Relaxed structures from a DFT study of Al(C2H5)F2 adsorbed on Al/Ni-terminated NiAl(110)

They can include metastable forms and reference structures, such as a clean host or a free molecule. Learned potentials proposed many of the starting structures, and made any amorphous part.

A slab (Al33C2F2H5Ni32), relaxed in rev-vdW-DF2 with the first 32 atoms held:
74
Lattice="9.9787 0 0 -3.3262 9.408 0 0 0 25" pbc="T T F"
Ni 0 0 6
Al 2.495 0 6
Ni 4.989 0 6
Al 7.484 0 6
Al -0.832 2.352 6
Ni 1.663 2.352 6
Al 4.158 2.352 6
Ni 6.652 2.352 6
Ni -1.663 4.704 6
Al 0.832 4.704 6
Ni 3.326 4.704 6
Al 5.821 4.704 6
Al -2.495 7.056 6
Ni 0 7.056 6
Al 2.495 7.056 6
Ni 4.989 7.056 6
Al 0.832 1.176 8.037
Ni 3.326 1.176 8.037
Al 5.821 1.176 8.037
Ni 8.316 1.176 8.037
Ni 0 3.528 8.037
Al 2.495 3.528 8.037
Ni 4.989 3.528 8.037
Al 7.484 3.528 8.037
Al -0.832 5.88 8.037
Ni 1.663 5.88 8.037
Al 4.158 5.88 8.037
Ni 6.653 5.88 8.037
Ni -1.663 8.232 8.037
Al 0.832 8.232 8.037
Ni 3.326 8.232 8.037
Al 5.821 8.232 8.037
Ni 9.971 0 10.024
Ni 1.674 2.345 10.029
Al -0.83 2.357 10.043
Al 4.168 2.365 10.045
Ni -1.661 4.703 10.024
Al 0.827 4.703 10.044
Ni 3.324 4.712 10.024
Al 5.824 4.715 10.045
Al 7.475 7.05 10.045
Al 2.487 7.059 10.049
Ni 4.985 7.058 10.021
Al -0.841 9.395 10.047
Ni 4.976 0.008 10.114
Al 7.479 0.006 10.052
Ni 6.641 2.348 10.061
Ni -0.001 7.069 10.059
Ni 3.284 1.21 11.949
Ni 3.32 8.231 11.941
Ni 8.332 1.194 11.958
Ni -0.001 3.53 11.967
Ni 4.994 3.572 11.953
Ni 1.653 5.865 11.96
Ni 6.64 5.889 11.977
Ni -1.703 8.212 11.953
Al 0.831 1.177 12.153
Al 2.493 3.53 12.153
Al 7.49 3.548 12.155
Al -0.847 5.869 12.156
Al 4.144 5.896 12.164
Al 5.8 8.241 12.162
Al 5.858 1.204 12.298
Al 0.814 8.191 12.309
Al 3.754 0.889 14.247
F 5.554 1.227 14.177
F 0.686 8.489 14.195
H 2.038 3.411 15.141
H 3.683 3.627 15.767
C 2.946 1.559 15.899
C 2.74 3.08 15.926
H 1.986 1.038 16.06
H 3.605 1.245 16.729
H 2.322 3.423 16.886

A slab (Al33C2F2H5Ni32), relaxed in rev-vdW-DF2 with the first 32 atoms held:
74
Lattice="9.9787 0 0 -3.3262 9.408 0 0 0 25" pbc="T T F"
Ni 0 0 6
Al 2.495 0 6
Ni 4.989 0 6
Al 7.484 0 6
Al -0.832 2.352 6
Ni 1.663 2.352 6
Al 4.158 2.352 6
Ni 6.652 2.352 6
Ni -1.663 4.704 6
Al 0.832 4.704 6
Ni 3.326 4.704 6
Al 5.821 4.704 6
Al -2.495 7.056 6
Ni 0 7.056 6
Al 2.495 7.056 6
Ni 4.989 7.056 6
Al 0.832 1.176 8.037
Ni 3.326 1.176 8.037
Al 5.821 1.176 8.037
Ni 8.316 1.176 8.037
Ni 0 3.528 8.037
Al 2.495 3.528 8.037
Ni 4.989 3.528 8.037
Al 7.484 3.528 8.037
Al -0.832 5.88 8.037
Ni 1.663 5.88 8.037
Al 4.158 5.88 8.037
Ni 6.653 5.88 8.037
Ni -1.663 8.232 8.037
Al 0.832 8.232 8.037
Ni 3.326 8.232 8.037
Al 5.821 8.232 8.037
Al 2.504 0.013 10.046
Al 7.484 0.005 10.043
Ni 1.66 2.361 10.024
Al 4.16 2.363 10.045
Ni 6.653 2.351 10.024
Al 9.142 2.35 10.044
Al 0.824 4.707 10.05
Ni 3.322 4.707 10.021
Al 5.811 4.698 10.045
Al 7.474 7.043 10.046
Ni 4.981 7.056 10.024
Ni -3.317 9.401 10.028
Ni -1.664 4.716 10.059
Ni -0.013 7.065 10.114
Al 2.489 7.062 10.051
Ni 1.651 9.405 10.061
Ni 1.658 5.882 11.941
Ni -1.708 8.264 11.948
Ni 3.33 1.22 11.953
Ni 8.313 1.177 11.967
Ni -0.011 3.512 11.959
Ni 4.976 3.538 11.978
Ni 6.612 5.861 11.953
Ni 3.339 8.249 11.96
Al 0.83 1.178 12.152
Al 5.826 1.196 12.156
Al 2.48 3.545 12.164
Al 7.467 3.517 12.155
Al 4.137 5.889 12.162
Al 5.819 8.233 12.152
Al -0.848 5.838 12.306
Al 0.865 8.261 12.303
F -0.976 6.129 14.191
Al -1.246 7.935 14.247
F 0.551 8.284 14.183
H 0.169 0.918 15.114
H 1.788 1.287 15.738
C 0.897 0.661 15.904
C -2.089 8.572 15.895
H 6.98 7.971 16.07
H -1.401 8.329 16.725
H 0.45 0.977 16.859

A slab (Al33C2F2H5Ni32), relaxed in rev-vdW-DF2 with the first 32 atoms held:
74
Lattice="9.9787 0 0 -3.3262 9.408 0 0 0 25" pbc="T T F"
Ni 0 0 6
Al 2.495 0 6
Ni 4.989 0 6
Al 7.484 0 6
Al -0.832 2.352 6
Ni 1.663 2.352 6
Al 4.158 2.352 6
Ni 6.652 2.352 6
Ni -1.663 4.704 6
Al 0.832 4.704 6
Ni 3.326 4.704 6
Al 5.821 4.704 6
Al -2.495 7.056 6
Ni 0 7.056 6
Al 2.495 7.056 6
Ni 4.989 7.056 6
Al 0.832 1.176 8.037
Ni 3.326 1.176 8.037
Al 5.821 1.176 8.037
Ni 8.316 1.176 8.037
Ni 0 3.528 8.037
Al 2.495 3.528 8.037
Ni 4.989 3.528 8.037
Al 7.484 3.528 8.037
Al -0.832 5.88 8.037
Ni 1.663 5.88 8.037
Al 4.158 5.88 8.037
Ni 6.653 5.88 8.037
Ni -1.663 8.232 8.037
Al 0.832 8.232 8.037
Ni 3.326 8.232 8.037
Al 5.821 8.232 8.037
Al 2.504 0.013 10.045
Al 7.484 0.005 10.043
Ni 1.661 2.361 10.024
Al 4.16 2.363 10.045
Ni 6.654 2.351 10.024
Al 9.142 2.35 10.044
Al 0.824 4.707 10.05
Ni 3.322 4.707 10.021
Al 5.812 4.698 10.045
Al 7.475 7.043 10.046
Ni 4.981 7.056 10.024
Ni -3.316 9.401 10.028
Ni -1.664 4.716 10.059
Ni -0.013 7.065 10.114
Al 2.489 7.062 10.051
Ni 1.651 9.405 10.061
Ni 1.658 5.882 11.941
Ni -1.707 8.264 11.948
Ni 3.33 1.22 11.953
Ni 8.313 1.177 11.967
Ni -0.011 3.512 11.959
Ni 4.976 3.538 11.977
Ni 6.612 5.861 11.953
Ni 3.34 8.249 11.96
Al 0.83 1.177 12.152
Al 5.826 1.196 12.155
Al 2.48 3.545 12.164
Al 7.468 3.517 12.156
Al 4.137 5.889 12.162
Al 5.819 8.233 12.152
Al -0.848 5.838 12.306
Al 0.866 8.261 12.303
F -0.975 6.13 14.192
Al -1.244 7.936 14.247
F 0.554 8.285 14.183
H 0.239 0.967 15.116
H 1.863 1.279 15.759
C 0.95 0.68 15.911
C -2.084 8.58 15.892
H 6.964 8.008 16.052
H -1.413 8.309 16.728
H 0.504 1.002 16.865

A slab (Al33C2F2H5Ni32), relaxed in rev-vdW-DF2 with the first 32 atoms held:
74
Lattice="9.9787 0 0 -3.3262 9.408 0 0 0 25" pbc="T T F"
Ni 0 0 6
Al 2.495 0 6
Ni 4.989 0 6
Al 7.484 0 6
Al -0.832 2.352 6
Ni 1.663 2.352 6
Al 4.158 2.352 6
Ni 6.652 2.352 6
Ni -1.663 4.704 6
Al 0.832 4.704 6
Ni 3.326 4.704 6
Al 5.821 4.704 6
Al -2.495 7.056 6
Ni 0 7.056 6
Al 2.495 7.056 6
Ni 4.989 7.056 6
Al 0.832 1.176 8.037
Ni 3.326 1.176 8.037
Al 5.821 1.176 8.037
Ni 8.316 1.176 8.037
Ni 0 3.528 8.037
Al 2.495 3.528 8.037
Ni 4.989 3.528 8.037
Al 7.484 3.528 8.037
Al -0.832 5.88 8.037
Ni 1.663 5.88 8.037
Al 4.158 5.88 8.037
Ni 6.653 5.88 8.037
Ni -1.663 8.232 8.037
Al 0.832 8.232 8.037
Ni 3.326 8.232 8.037
Al 5.821 8.232 8.037
Al 4.178 2.382 10.014
Ni 6.663 2.357 10.03
Ni -1.657 4.694 10.026
Ni 3.327 4.716 10.029
Al 7.469 7.036 10.026
Ni 4.976 7.056 10.027
Ni 0.006 0.006 10.06
Ni 4.969 -0.001 10.051
Al -0.823 2.346 10.053
Ni 1.67 2.335 10.052
Al 0.832 4.703 10.054
Al 5.825 4.709 10.052
Ni 0.004 7.065 10.06
Al 2.485 7.062 10.054
Al -0.839 9.399 10.067
Al 4.155 9.406 10.053
Ni 3.362 1.23 11.92
Ni -1.711 8.165 11.917
Ni 8.329 1.178 11.973
Ni 0.004 3.505 11.97
Ni 5.006 3.548 11.97
Ni 1.661 5.897 11.977
Ni 6.649 5.875 11.976
Ni 3.301 8.226 11.97
Al 5.83 1.176 12.128
Al 2.494 3.539 12.132
Al 7.494 3.526 12.167
Al -0.834 5.852 12.154
Al 4.152 5.885 12.172
Al 5.793 8.219 12.153
Al 0.834 1.157 12.36
Al 0.811 8.234 12.369
F 1.256 0.859 14.231
Al 3.084 0.864 14.234
F 0.396 8.553 14.235
H 5.464 2.829 14.975
H 5.858 1.248 15.677
C 3.733 1.793 15.831
C 5.227 2.143 15.806
H 3.128 2.708 15.964
H 3.504 1.152 16.702
H 5.553 2.638 16.734

A slab (Al33C2F2H5Ni32), relaxed in rev-vdW-DF2 with the first 32 atoms held:
74
Lattice="9.9787 0 0 -3.3262 9.408 0 0 0 25" pbc="T T F"
Ni 0 0 6
Al 2.495 0 6
Ni 4.989 0 6
Al 7.484 0 6
Al -0.832 2.352 6
Ni 1.663 2.352 6
Al 4.158 2.352 6
Ni 6.652 2.352 6
Ni -1.663 4.704 6
Al 0.832 4.704 6
Ni 3.326 4.704 6
Al 5.821 4.704 6
Al -2.495 7.056 6
Ni 0 7.056 6
Al 2.495 7.056 6
Ni 4.989 7.056 6
Al 0.832 1.176 8.037
Ni 3.326 1.176 8.037
Al 5.821 1.176 8.037
Ni 8.316 1.176 8.037
Ni 0 3.528 8.037
Al 2.495 3.528 8.037
Ni 4.989 3.528 8.037
Al 7.484 3.528 8.037
Al -0.832 5.88 8.037
Ni 1.663 5.88 8.037
Al 4.158 5.88 8.037
Ni 6.653 5.88 8.037
Ni -1.663 8.232 8.037
Al 0.832 8.232 8.037
Ni 3.326 8.232 8.037
Al 5.821 8.232 8.037
Al 2.495 0.005 10.044
Al 7.493 0.014 10.046
Al -0.829 2.363 10.045
Ni 1.664 2.351 10.024
Al 4.153 2.35 10.043
Ni 6.65 2.361 10.024
Al 0.822 4.698 10.045
Ni 8.312 4.707 10.021
Al 2.485 7.043 10.045
Ni -0.009 7.056 10.024
Al 7.479 7.062 10.05
Ni 1.673 9.401 10.028
Ni 3.326 4.716 10.061
Al 5.813 4.707 10.051
Ni 4.977 7.065 10.114
Ni 6.641 9.405 10.059
Ni 6.649 5.884 11.941
Ni 3.281 8.264 11.948
Ni 3.324 1.178 11.967
Ni 8.32 1.22 11.953
Ni -0.014 3.538 11.977
Ni 4.977 3.51 11.96
Ni 1.623 5.862 11.953
Ni -1.651 8.248 11.959
Al 0.837 1.196 12.155
Al 5.819 1.178 12.152
Al 2.477 3.517 12.155
Al 7.469 3.545 12.162
Al -0.852 5.889 12.164
Al 0.83 8.233 12.152
Al 4.142 5.839 12.303
Al 5.856 8.262 12.305
F 4.014 6.128 14.184
Al 3.746 7.939 14.246
F 5.539 8.285 14.191
H 0.838 8.882 15.118
H 1.076 7.244 15.757
C 1.343 8.302 15.911
C 2.863 8.52 15.892
H 6.425 0.179 16.053
H 3.34 7.974 16.726
H 0.893 8.617 16.866
